Relaxed structures: P63/mmc Ti(10-10) on Pm-3m BaZrO3(100)

4 cells of Ti(10-10) on 3 of BaZrO3(100), with [1-210] along [011]; the film is strained by +1.2% and −4.1% in the plane and +1.4% along its normal. The learned potential PET-MAD placed the film on the substrate, for up to three pairs of terminations. DFT then relaxed up to 6 Å on each side of the interface, with the rest of the substrate held and the rest of the film rigid, and the same atoms of each slab alone.

The interface (Ba15O45Ti40Zr15), relaxed in r2SCAN+rVV10:
115
Lattice="4.1947 4.1947 0 -8.3894 4.1947 0 0 0 46.08" pbc="T T F"
O -2.106 2.092 7.025
O 2.089 2.092 7.025
O -2.106 6.287 7.025
Ba -8.383 4.197 7.175
Ba -4.188 4.197 7.175
Ba 0.007 4.197 7.175
Zr -2.097 2.097 9.067
O -0.001 2.091 9.093
O -6.294 4.192 9.093
O -2.099 4.192 9.093
O 2.095 4.192 9.093
Zr -6.291 6.291 9.067
O -4.196 6.285 9.093
Zr -2.097 6.291 9.067
O -0.001 6.285 9.093
O -2.098 2.096 11.217
O 2.097 2.096 11.217
Ba -4.194 4.194 11.24
Ba 0 4.194 11.24
Ba 4.195 4.194 11.24
O -2.098 6.29 11.217
O -4.195 2.097 13.307
Zr -2.097 2.097 13.307
O 0 2.097 13.307
Zr 2.097 2.097 13.307
O -6.292 4.195 13.307
O -2.097 4.195 13.307
O 2.097 4.195 13.307
O -4.195 6.292 13.307
Zr -2.097 6.292 13.307
Ba 0 0 15.404
O -2.097 2.097 15.404
O 2.097 2.097 15.404
Ba -4.195 4.195 15.404
Ba 0 4.195 15.404
O -2.097 6.292 15.404
O -4.195 2.097 17.502
Zr -2.097 2.097 17.502
O 0 2.097 17.502
Zr 2.097 2.097 17.502
O -6.292 4.195 17.502
O -2.097 4.195 17.502
O 2.097 4.195 17.502
O -4.195 6.292 17.502
Zr -2.097 6.292 17.502
Ba 0 0 19.599
O -2.097 2.097 19.599
O 2.097 2.097 19.599
Ba -4.195 4.195 19.599
Ba 0 4.195 19.599
O -2.097 6.292 19.599
O -6.303 4.18 21.623
O -2.086 4.209 21.623
O -4.18 6.303 21.622
O -0.014 6.282 21.623
Zr -2.11 2.111 21.694
Zr -6.279 6.279 21.694
Zr -2.097 6.292 21.675
O 0 2.097 21.776
O 2.097 4.195 21.776
Ba -0.137 4.333 23.692
Ba -4.057 8.251 23.693
O -2.37 2.369 23.754
O -6.018 6.021 23.754
O -2.097 6.292 23.908
Ba -4.195 4.195 23.959
O 0 2.097 25.136
O 2.097 4.195 25.144
Zr -1.912 1.914 25.69
Zr 1.913 2.281 25.691
O -1.997 4.103 26.131
O -6.391 4.287 26.131
O 0.093 6.195 26.134
O -4.287 6.39 26.134
Zr -2.097 6.292 26.166
Ti -1.656 3.848 28.024
Ti -6.729 4.542 28.024
Ti 0.35 5.855 28.026
Ti -4.543 6.729 28.026
Ti -1.076 1.084 28.876
Ti 1.079 3.112 28.876
Ti -2.096 6.292 29.134
Ti -4.193 4.195 29.193
Ti -2.613 2.616 30.674
Ti -0.496 4.694 30.651
Ti -5.774 5.775 30.674
Ti -3.696 7.892 30.652
Ti 0.001 2.099 31.503
Ti 2.099 4.196 31.501
Ti -5.237 3.154 31.597
Ti -3.15 5.238 31.597
Ti -1.571 3.671 33.248
Ti -6.815 4.72 33.248
Ti 0.526 5.769 33.248
Ti -4.717 6.817 33.248
Ti -1.047 1.05 34.105
Ti 1.05 3.147 34.105
Ti -4.193 4.196 34.105
Ti -2.096 6.293 34.105
Ti -2.629 2.621 35.803
Ti -0.531 4.718 35.803
Ti -5.775 5.767 35.803
Ti -3.677 7.864 35.803
Ti -0.003 2.1 36.62
Ti -5.247 3.149 36.62
Ti 2.094 4.198 36.62
Ti -3.15 5.247 36.62
Ti -1.59 3.654 38.251
Ti -6.833 4.702 38.251
Ti 0.508 5.751 38.251
Ti -4.736 6.8 38.251
Ti -1.064 1.04 39.064
Ti 1.033 3.137 39.064
Ti -4.21 4.186 39.064
Ti -2.113 6.283 39.064

The strained slab of P63/mmc Ti(10-10) alone (Ti40), relaxed in r2SCAN+rVV10:
40
Lattice="4.1947 4.1947 0 -8.3894 4.1947 0 0 0 24" pbc="T T F"
Ti -1.527 3.709 6.503
Ti -6.768 4.76 6.501
Ti 0.577 5.81 6.501
Ti -4.669 6.856 6.503
Ti -0.979 1.107 7.343
Ti 1.118 3.205 7.344
Ti -4.126 4.253 7.343
Ti -2.027 6.351 7.344
Ti -2.614 2.615 9
Ti -0.517 4.713 9
Ti -5.761 5.761 9
Ti -3.663 7.859 9
Ti 0.018 2.101 9.868
Ti -5.225 3.149 9.868
Ti 2.116 4.198 9.868
Ti -3.128 5.247 9.867
Ti -1.567 3.661 11.567
Ti -6.81 4.71 11.567
Ti 0.53 5.758 11.567
Ti -4.713 6.807 11.567
Ti -1.043 1.039 12.424
Ti 1.055 3.136 12.424
Ti -4.189 4.185 12.424
Ti -2.091 6.283 12.424
Ti -2.624 2.611 14.122
Ti -0.527 4.708 14.122
Ti -5.77 5.757 14.122
Ti -3.673 7.854 14.122
Ti 0.001 2.09 14.938
Ti -5.242 3.139 14.938
Ti 2.098 4.187 14.938
Ti -3.145 5.236 14.938
Ti -1.585 3.643 16.57
Ti -6.829 4.692 16.57
Ti 0.512 5.741 16.57
Ti -4.731 6.789 16.57
Ti -1.06 1.029 17.383
Ti 1.037 3.127 17.383
Ti -4.206 4.175 17.383
Ti -2.109 6.272 17.383

The interface (Ba15O45Ti40Zr15), relaxed in r2SCAN+rVV10:
115
Lattice="4.1947 4.1947 0 -8.3894 4.1947 0 0 0 46.08" pbc="T T F"
Zr -2.099 2.093 7.044
O 0.002 2.095 7.016
O -6.289 4.192 7.018
O -2.094 4.192 7.018
O 2.101 4.192 7.018
Zr -6.294 6.288 7.044
O -4.192 6.289 7.016
Zr -2.099 6.288 7.044
O 0.002 6.289 7.016
O -2.095 2.096 9.027
Ba -4.197 4.192 8.951
Ba -0.002 4.192 8.951
Ba 4.193 4.192 8.951
O -6.29 6.29 9.027
O -2.095 6.29 9.027
Zr -2.1 2.096 11.147
O 0.001 2.094 11.137
Zr 2.095 2.096 11.147
O -6.289 4.194 11.139
O -2.094 4.194 11.139
O 2.1 4.194 11.139
O -4.193 6.289 11.137
Zr -2.1 6.291 11.147
O 0.001 6.289 11.137
Ba 0 0 13.222
O -2.097 2.097 13.222
O 2.097 2.097 13.222
Ba -4.195 4.195 13.222
Ba 0 4.195 13.222
O -2.097 6.292 13.222
O -4.195 2.097 15.319
Zr -2.097 2.097 15.319
O 0 2.097 15.319
Zr 2.097 2.097 15.319
O -6.292 4.195 15.319
O -2.097 4.195 15.319
O 2.097 4.195 15.319
O -4.195 6.292 15.319
Zr -2.097 6.292 15.319
Ba 0 0 17.417
O -2.097 2.097 17.417
O 2.097 2.097 17.417
Ba -4.195 4.195 17.417
Ba 0 4.195 17.417
O -2.097 6.292 17.417
O -4.195 2.097 19.514
Zr -2.097 2.097 19.514
O 0 2.097 19.514
Zr 2.097 2.097 19.514
O -6.292 4.195 19.514
O -2.097 4.195 19.514
O 2.097 4.195 19.514
O -4.195 6.292 19.514
Zr -2.097 6.292 19.514
Ba -0.001 0.001 21.604
O -2.077 2.076 21.606
O 2.097 2.098 21.621
Ba -4.189 4.189 21.592
Ba -0.006 4.201 21.592
O -2.12 6.314 21.606
O -4.196 2.097 23.596
O -2.098 4.196 23.595
Zr -2.12 2.121 23.715
O -0.004 2.093 23.72
Zr 2.096 2.098 23.696
O -6.298 4.192 23.72
O 2.103 4.199 23.72
O -4.192 6.299 23.72
Zr -2.076 6.27 23.714
Ba 0.086 4.111 25.673
Ba -4.283 4.283 25.675
Ba -4.192 8.387 25.716
O -2.264 2.262 25.827
O -1.94 6.132 25.829
O 2.096 2.099 25.851
Ti -2.663 2.671 27.704
Ti -1.535 5.728 27.706
Ti 2.084 2.099 27.796
Ti 0.007 0.04 28.579
Ti -0.372 2.669 29.148
Ti -5.75 3.834 29.142
Ti 1.572 4.577 29.151
Ti -3.836 5.783 29.152
Ti -4.191 2.116 30.387
Ti -2.102 4.223 30.378
Ti 1.151 1.173 30.828
Ti 3.058 3.081 30.85
Ti -1.593 1.625 31.492
Ti -2.6 6.816 31.494
Ti 0.442 3.776 31.648
Ti -4.637 4.66 31.646
Ti 0.01 0.035 33.292
Ti 2.108 2.133 33.292
Ti -3.136 3.181 33.292
Ti -1.038 5.279 33.292
Ti -0.514 2.657 34.15
Ti -5.757 3.706 34.15
Ti 1.583 4.754 34.15
Ti -3.66 5.803 34.15
Ti 1.05 1.082 35.848
Ti -4.193 2.131 35.848
Ti 3.148 3.18 35.848
Ti -2.096 4.228 35.848
Ti -1.568 1.61 36.664
Ti 0.529 3.708 36.664
Ti -4.714 4.756 36.664
Ti -2.617 6.854 36.664
Ti -0.008 0.018 38.295
Ti 2.089 2.115 38.295
Ti -3.154 3.164 38.295
Ti -1.057 5.261 38.295
Ti -0.531 2.647 39.108
Ti -5.775 3.696 39.108
Ti 1.566 4.744 39.108
Ti -3.678 5.793 39.108
